Relaxed structures from a DFT study of the reaction O-H* + SiH(NMe2)3 → O-SiH(NMe2)2* + HNMe2 (first ligand exchange) on hydroxylated bixbyite In2O3(111), with 3.4 bridging OH per nm²

They can include metastable forms and reference structures, such as a clean host or a free molecule. Learned potentials proposed many of the starting structures, and made any amorphous part.

A slab (C4H24In48N2O78Si), relaxed in r2SCAN+rVV10 with the first 49 atoms held:
157
Lattice="14.3236 0 0 -7.1618 12.4046 0 0 0 30" pbc="T T F"
H 4.276 0.312 6.001
H 11.913 3.546 6
H 5.291 8.563 6
H 0.086 6.326 6.257
H -1.729 9.163 6.256
H 1.632 9.319 6.257
O 4.125 0.157 6.938
O 12.12 3.493 6.937
O 5.232 8.755 6.94
O -0.043 6.332 7.211
O 1.694 9.202 7.21
O -1.659 9.272 7.21
O 3.449 5.996 7.622
O -3.696 6.416 7.621
O 0.241 12.394 7.621
O 8.838 3.029 7.812
O 5.363 3.233 7.812
O 7.277 6.14 7.812
O 10.528 0.13 7.859
O 2.008 3.218 7.858
O 8.942 9.052 7.859
In -1.904 5.331 8.169
In 3.492 8.091 8.17
In -1.595 11.385 8.169
In 3.666 1.933 8.328
In 7.031 1.986 8.265
In 10.812 2.209 8.328
In 9.084 5.096 8.264
In 5.364 5.319 8.264
In 7 8.26 8.328
In -0.003 8.269 8.389
In 1.7 5.216 8.525
In -3.497 8.32 8.525
In 1.79 11.269 8.525
In 0.347 2.245 8.673
In -5.394 10.978 8.673
In 5.04 11.583 8.672
O 1.87 0.644 8.817
O 12.826 1.298 8.816
O 6.782 10.46 8.818
O -0.257 4.351 9.133
O 3.517 10.007 9.134
O -3.268 10.448 9.133
O 5.279 0.783 9.196
O 11.002 4.181 9.196
O 5.198 7.437 9.195
O -1.653 7.294 9.305
O 1.667 7.327 9.305
O -0.021 10.185 9.306
O 7.318 2.254 10.323
O 5.456 4.942 10.325
O 8.722 5.21 10.33
O 10.552 1.844 10.527
O 3.478 2.345 10.523
O 7.451 8.216 10.523
O 1.939 4.888 10.69
O -3.909 8.278 10.687
O 1.965 11.64 10.697
O 0.294 2.023 10.847
O -5.562 11.142 10.848
O 5.251 11.644 10.851
In 2.056 0.873 11.169
In 5.408 1.293 11.197
In 12.54 1.344 11.159
In 10.504 4.048 11.207
In 5.567 7.069 11.202
In 6.883 10.187 11.161
In 0.005 4.143 11.311
In -3.584 10.334 11.305
In 3.562 10.317 11.337
In 7.165 4.135 11.367
In 8.76 1.199 11.457
In 3.818 4.221 11.452
In 1.793 6.94 11.467
In 8.903 6.987 11.461
In -2.058 7.392 11.45
In 0.279 10.477 11.462
O -0.286 6.257 11.777
O 1.895 9.017 11.829
O -1.612 9.53 11.751
O -1.927 3.388 11.944
O 5.201 9.038 11.935
O -3.265 12.386 11.95
O 6.871 0.066 12.1
O 10.847 5.928 12.131
O 3.769 6.408 12.116
O 5.605 3.041 12.377
O 8.89 3.323 12.38
O 6.995 6.033 12.379
O 12.66 0.942 13.297
O 1.652 0.982 13.315
O 7.188 10.48 13.311
O 9.124 0.839 13.473
O 0.272 3.949 13.493
O 3.332 4.061 13.456
O 9.029 7.481 13.463
O -3.881 10.2 13.485
O 3.607 10.643 13.524
O 0.346 10.26 13.735
O 1.494 6.966 13.846
O -1.863 7.629 13.799
In -0.349 6.034 13.948
In -1.771 9.699 13.92
In -1.685 3.056 14.103
In 2.074 9.085 14.093
In 5.379 9.398 14.093
In -3.679 12.345 14.112
In -7.158 12.402 14.212
In 7.299 0.02 14.263
In 3.522 6.037 14.307
In 10.657 6.345 14.323
In 10.859 0.178 14.422
In 5.239 3.155 14.446
In 1.898 2.934 14.466
In 8.967 2.949 14.454
In 7.288 6.284 14.452
In 8.76 9.292 14.465
O 3.855 8.092 14.713
O -2.003 5.057 14.777
O -1.793 11.615 14.788
O 7.056 2.105 14.898
O 8.964 5.044 14.896
O 5.486 5.214 14.9
O 10.9 2.259 15.021
O 3.68 1.836 15.05
O 6.934 8.298 15.053
O 0.03 1.943 15.399
O -5.489 11.408 15.402
O 5.476 11.488 15.398
O 2.216 4.757 15.734
O -4.096 8.125 15.708
O 1.955 11.91 15.748
H -0.378 8.33 16.078
H -0.455 10.105 16.269
H -0.118 1.954 16.351
H 5.504 11.375 16.354
H -5.418 11.524 16.356
N 1.493 9.269 16.452
H 2.551 4.622 16.625
H -4.284 7.943 16.633
C 0.029 9.191 16.623
H 1.753 7.189 16.713
H 3.189 8.159 17.048
Si 2.095 10.891 16.975
C 2.108 8.124 17.157
H 7.357 0.551 17.333
H 3.504 10.59 17.357
H -0.233 9.067 17.68
H 1.834 8.125 18.22
C 7.345 0.022 18.287
N 1.262 11.459 18.35
H -0.803 11.955 18.405
H 7.458 0.768 19.083
H 2.265 10.152 19.645
C 1.391 10.808 19.634
H 0.509 10.202 19.891
H 1.523 11.549 20.432

A slab (C4H24In48N2O78Si), relaxed in r2SCAN+rVV10 with the first 49 atoms held:
157
Lattice="14.3236 0 0 -7.1618 12.4046 0 0 0 30" pbc="T T F"
H 4.276 0.312 6.001
H 11.913 3.546 6
H 5.291 8.563 6
H 0.086 6.326 6.257
H -1.729 9.163 6.256
H 1.632 9.319 6.257
O 4.125 0.157 6.938
O 12.12 3.493 6.937
O 5.232 8.755 6.94
O -0.043 6.332 7.211
O 1.694 9.202 7.21
O -1.659 9.272 7.21
O 3.449 5.996 7.622
O -3.696 6.416 7.621
O 0.241 12.394 7.621
O 8.838 3.029 7.812
O 5.363 3.233 7.812
O 7.277 6.14 7.812
O 10.528 0.13 7.859
O 2.008 3.218 7.858
O 8.942 9.052 7.859
In -1.904 5.331 8.169
In 3.492 8.091 8.17
In -1.595 11.385 8.169
In 3.666 1.933 8.328
In 7.031 1.986 8.265
In 10.812 2.209 8.328
In 9.084 5.096 8.264
In 5.364 5.319 8.264
In 7 8.26 8.328
In -0.003 8.269 8.389
In 1.7 5.216 8.525
In -3.497 8.32 8.525
In 1.79 11.269 8.525
In 0.347 2.245 8.673
In -5.394 10.978 8.673
In 5.04 11.583 8.672
O 1.87 0.644 8.817
O 12.826 1.298 8.816
O 6.782 10.46 8.818
O -0.257 4.351 9.133
O 3.517 10.007 9.134
O -3.268 10.448 9.133
O 5.279 0.783 9.196
O 11.002 4.181 9.196
O 5.198 7.437 9.195
O -1.653 7.294 9.305
O 1.667 7.327 9.305
O -0.021 10.185 9.306
O 7.331 2.231 10.335
O 5.457 4.94 10.325
O 8.724 5.183 10.338
O 3.475 2.356 10.517
O 7.457 8.204 10.519
O 10.545 1.831 10.554
O 1.939 4.896 10.689
O -3.908 8.268 10.685
O 1.957 11.648 10.712
O 0.297 2.028 10.842
O -5.559 11.144 10.836
O 5.257 11.645 10.846
In 2.057 0.875 11.153
In 5.395 1.311 11.185
In 12.547 1.344 11.157
In 10.499 4.026 11.209
In 5.573 7.068 11.204
In 6.889 10.181 11.155
In 0.008 4.15 11.307
In -3.586 10.331 11.297
In 3.568 10.319 11.331
In 7.164 4.115 11.367
In 8.765 1.179 11.537
In 3.814 4.233 11.453
In 1.79 6.953 11.467
In 8.906 6.972 11.457
In -2.061 7.385 11.45
In 0.277 10.476 11.466
O -1.608 9.532 11.748
O -0.281 6.264 11.778
O 1.887 9.03 11.828
O -1.92 3.39 11.934
O 5.208 9.037 11.936
O -3.267 12.39 11.941
O 6.852 0.076 12.095
O 10.844 5.909 12.128
O 3.764 6.424 12.115
O 5.589 3.048 12.378
O 8.889 3.263 12.399
O 6.998 6.014 12.375
O 12.689 0.949 13.295
O 1.651 1.003 13.293
O 7.225 10.474 13.277
O 0.277 3.967 13.486
O 3.319 4.093 13.458
O 9.031 7.461 13.46
O -3.895 10.182 13.45
O 3.607 10.664 13.487
O 9.063 0.748 13.638
O -1.872 7.623 13.779
O 0.329 10.287 13.766
O 1.486 7.014 13.856
In -1.797 9.685 13.914
In -0.339 6.049 13.953
In -1.67 3.077 14.091
In 2.087 9.138 14.081
In 5.389 9.421 14.1
In -3.723 12.351 14.095
In 7.122 0.075 14.23
In -7.126 12.394 14.196
In 3.507 6.076 14.31
In 10.657 6.334 14.321
In 10.943 0.179 14.438
In 5.2 3.201 14.446
In 7.285 6.284 14.448
In 8.76 9.283 14.443
In 8.955 2.941 14.482
In 1.891 2.953 14.471
O 3.84 8.13 14.719
O -1.988 5.072 14.785
O -1.88 11.596 14.785
O 7.006 2.149 14.89
O 8.957 5.037 14.897
O 5.466 5.251 14.9
O 3.665 1.85 15.037
O 10.909 2.294 14.965
O 6.937 8.294 15.038
O 5.625 11.388 15.328
O 0.042 1.951 15.392
O -5.445 11.414 15.378
O 2.197 4.793 15.723
O -4.081 8.133 15.689
H -0.092 8.172 15.934
H 0.516 11.839 16.228
H -0.1 1.961 16.345
H 5.406 11.363 16.266
H -5.385 11.541 16.33
O 3.078 11.781 16.256
H -0.619 9.824 16.362
N 1.468 9.49 16.517
H 2.477 4.692 16.638
H -4.259 7.969 16.62
C 0.076 9.018 16.611
H 2.258 7.568 16.889
Si 1.748 11.217 16.877
H 3.391 8.889 17.159
C 2.353 8.584 17.28
H -0.162 8.667 17.621
H 2.087 8.583 18.343
H 10.251 0.669 18.379
N 1.716 11.504 18.561
H 0.243 10.085 19.04
C 9.551 0.266 19.109
H 8.835 1.053 19.381
C 0.725 10.963 19.465
H -0.06 11.695 19.703
H 2.946 12.398 20.015
H 1.193 10.661 20.41
